Relaxed point defects in CoRuP2 (Pmn21)

Each is one defect in a periodic cell, named by the atoms that it adds and removes. Nearby atoms may have rearranged, and its site needn't be the most stable one. Unless it was free, the lattice is the bulk crystal's, which may come from another functional.

One interstitial H atom (Co8HP16Ru8), relaxed in r2SCAN with the lattice free:
33
Lattice="0 -5.248 -5.7765 0 -5.2008 5.734 -6.7255 5.2244 0.0213" pbc="T T T"
Ru -3.343 -3.961 -4.05
Ru -6.706 1.244 -3.982
P -5.012 -2.303 -3.374
P -1.691 -2.257 -3.373
P -6.706 -0.504 -2.536
P -3.342 -5.535 -2.421
P -3.345 -0.311 -2.4
H -6.706 1.495 -2.23
Co -5.022 -3.866 -1.702
Co -1.708 -3.847 -1.712
Co -4.979 1.377 -1.691
Ru -1.632 -6.49 -1.186
Ru -5.055 -1.266 -1.165
Ru -1.629 -1.26 -1.159
P -6.706 -2.951 -0.476
P -3.35 -2.911 -0.49
P -6.706 2.299 -0.437
P -5.015 -4.895 0.432
P -1.663 -4.901 0.431
P -5.023 0.323 0.452
P -1.672 0.33 0.453
Co -3.351 -6.559 1.139
Co -6.706 -1.341 1.189
Co -3.336 -1.335 1.161
Co -6.706 3.891 1.19
Ru -3.344 -3.938 1.705
Ru -6.706 1.299 1.73
P -1.675 -2.279 2.381
P -4.996 -2.233 2.382
P -6.706 -0.29 3.314
Co -1.665 -3.843 4.053
Ru -5.058 -1.237 4.596
P -3.337 -2.887 5.265
